Relaxed crystal structures

Rb2SnBr4 (Cmmm), relaxed in r2SCAN+rVV10:
{"group": "Cmmm", "cell": {"a": 10.026, "b": 13.468, "c": 4.494}, "sites": [["Rb", "4e", 0.25, 0.25, 0], ["Sn", "2c", 0.5, 0, 0.5], ["Br", "4g", 0.2979, 0, 0], ["Br", "4j", 0, 0.279, 0.5]]}

SnPBr (P41), relaxed in r2SCAN+rVV10:
{"group": "P4_1", "cell": {"a": 8.785, "c": 4.593}, "sites": [["Sn", "4a", 0.291, 0.8357, 0.875], ["P", "4a", 0.1489, 0.0154, 0.4646], ["Br", "4a", 0.434, 0.1989, -0.1066]]}

CoSn3Br3 (P21/m), relaxed in r2SCAN+rVV10:
{"group": "P2_1/m", "cell": {"a": 7.55, "b": 6.25, "c": 7.825, "beta": 100.97}, "sites": [["Co", "2a", 0, 0, 0], ["Sn", "2e", 0.1248, 0.25, 0.2562], ["Sn", "2e", 0.1347, 0.25, 0.8066], ["Sn", "2e", 0.7335, 0.25, 0.923], ["Br", "2e", 0.4144, 0.25, 0.6332], ["Br", "2e", 0.5073, 0.25, 0.1369], ["Br", "2e", 0.8823, 0.25, 0.4971]]}

SnPBr (P41), relaxed in PBEsol:
{"group": "P4_1", "cell": {"a": 8.681, "c": 4.56}, "sites": [["Sn", "4a", 0.2997, 0.8452, 0.875], ["P", "4a", 0.1507, 0.0206, 0.4639], ["Br", "4a", 0.4349, 0.1948, 0.8987]]}

SnPBr (I41/a), relaxed in r2SCAN+rVV10:
{"group": "I4_1/a", "origin": 2, "cell": {"a": 17.92, "c": 4.427}, "sites": [["Sn", "16f", 0.387, 0.4079, 0.2359], ["P", "16f", 0.3245, 0.5005, 0.81], ["Br", "16f", 0.4646, 0.5946, 0.1781]]}

SnAsBr (I41/a), relaxed in r2SCAN+rVV10:
{"group": "I4_1/a", "origin": 2, "cell": {"a": 17.949, "c": 4.675}, "sites": [["Sn", "16f", 0.3911, 0.405, 0.2233], ["As", "16f", 0.3337, 0.5008, 0.7995], ["Br", "16f", 0.4683, 0.5955, 0.1891]]}

SnV2Br6 (P312), relaxed in r2SCAN+rVV10:
{"group": "P312", "cell": {"a": 6.881, "c": 6.309}, "sites": [["V", "1a", 0, 0, 0], ["V", "1b", 0, 0, 0.5], ["Sn", "1c", "1/3", "2/3", 0], ["Br", "6l", 0.3154, 0.0204, 0.253]]}

SnV2Br6 (P-31c), relaxed in r2SCAN+rVV10:
{"group": "P-31c", "cell": {"a": 6.867, "c": 12.593}, "sites": [["V", "2a", 0, 0, 0.25], ["V", "2b", 0, 0, 0], ["Sn", "2c", "1/3", "2/3", 0.25], ["Br", "12i", 0.3176, 0.0233, 0.3766]]}

SnTc2Br6 (P3), relaxed in r2SCAN:
{"group": "P3", "cell": {"a": 7.113, "c": 5.932}, "sites": [["Tc", "1a", 0, 0, 0.017], ["Tc", "1a", 0, 0, 0.4596], ["Sn", "1b", "1/3", "2/3", -0.0513], ["Br", "3d", 0.3033, -0.0158, 0.2401], ["Br", "3d", 0.9584, 0.701, 0.7372]]}

SnV2Br6 (P321), relaxed in r2SCAN+rVV10:
{"group": "P321", "cell": {"a": 6.938, "c": 12.617}, "sites": [["V", "2c", 0, 0, 0.1304], ["V", "2c", 0, 0, 0.3861], ["Sn", "2d", "1/3", "2/3", 0.1594], ["Br", "3e", 0.3002, 0, 0], ["Br", "6g", 0.3178, 0.2884, 0.2546], ["Br", "3f", 0.3044, 0, 0.5]]}

Ni2SnBr6 (P-31c), relaxed in r2SCAN+rVV10:
{"group": "P-31c", "cell": {"a": 6.763, "c": 12.506}, "sites": [["Ni", "2a", 0, 0, 0.25], ["Ni", "2b", 0, 0, 0], ["Sn", "2c", "1/3", "2/3", 0.25], ["Br", "12i", 0.3087, 0.0229, 0.3766]]}

SnV2Br6 (C2/m), relaxed in r2SCAN+rVV10:
{"group": "I2/m", "cell": {"a": 7.324, "b": 11.418, "c": 12.585, "beta": 96.03}, "sites": [["V", "2a", 0, 0, 0], ["V", "2c", 0, 0, 0.5], ["V", "4i", 0.0148, 0, 0.2467], ["Sn", "4g", 0, 0.3367, 0], ["Br", "4i", 0.2886, 0, 0.1394], ["Br", "8j", 0.8451, 0.1577, 0.1158], ["Br", "4i", 0.7176, 0, 0.3504], ["Br", "8j", 0.1311, 0.1645, 0.3805]]}

SnV2Br6 (P2/m), relaxed in r2SCAN+rVV10:
{"group": "P2/m", "cell": {"a": 7.307, "b": 11.487, "c": 6.313, "beta": 95.85}, "sites": [["V", "1a", 0, 0, 0], ["V", "1c", 0, 0, 0.5], ["V", "1e", 0.5, 0.5, 0], ["V", "1h", 0.5, 0.5, 0.5], ["Sn", "2i", 0, 0.3278, 0], ["Br", "2m", 0.2796, 0, 0.2848], ["Br", "4o", 0.8374, 0.1557, 0.2332], ["Br", "2n", 0.2099, 0.5, 0.708], ["Br", "4o", 0.6287, 0.6632, 0.7616]]}

SnV2Br6 (P2/m), relaxed in r2SCAN:
{"group": "P2/m", "cell": {"a": 6.365, "b": 11.813, "c": 7.378, "beta": 95.14}, "sites": [["Sn", "2i", 0, 0.3222, 0], ["V", "1a", 0, 0, 0], ["V", "1d", 0.5, 0, 0], ["V", "1f", 0, 0.5, 0.5], ["V", "1h", 0.5, 0.5, 0.5], ["Br", "2m", 0.2813, 0, 0.2755], ["Br", "2n", 0.2829, 0.5, 0.7879], ["Br", "4o", 0.2334, 0.153, 0.8409], ["Br", "4o", 0.2386, 0.3421, 0.3686]]}

SnV2Br6 (P2221), relaxed in r2SCAN:
{"group": "P222_1", "cell": {"a": 7.033, "b": 12.304, "c": 6.379}, "sites": [["V", "2c", 0, 0.9974, 0.25], ["V", "2d", 0.5, 0.4998, 0.25], ["Sn", "2c", 0, 0.3077, 0.25], ["Br", "2a", 0.7127, 0, 0], ["Br", "4e", 0.8294, 0.1454, 0.4989], ["Br", "2b", 0.2006, 0.5, 0], ["Br", "4e", 0.6394, 0.3487, 0.0009]]}

SnV2Br6 (P-1), relaxed in r2SCAN+rVV10:
{"group": "P-1", "cell": {"a": 6.33, "b": 6.838, "c": 12.267, "alpha": 84.31, "beta": 80.5, "gamma": 88.16}, "sites": [["Sn", "2i", 0.0384, 0.523, 0.7873], ["V", "1a", 0, 0, 0], ["V", "1d", 0.5, 0, 0], ["V", "1g", 0, 0.5, 0.5], ["V", "1h", 0.5, 0.5, 0.5], ["Br", "2i", 0.205, 0.8494, 0.1577], ["Br", "2i", 0.2253, 0.2697, 0.6296], ["Br", "2i", 0.2236, 0.7803, 0.5456], ["Br", "2i", 0.2435, 0.3143, 0.9868], ["Br", "2i", 0.3043, 0.8655, 0.8546], ["Br", "2i", 0.3084, 0.4031, 0.3387]]}
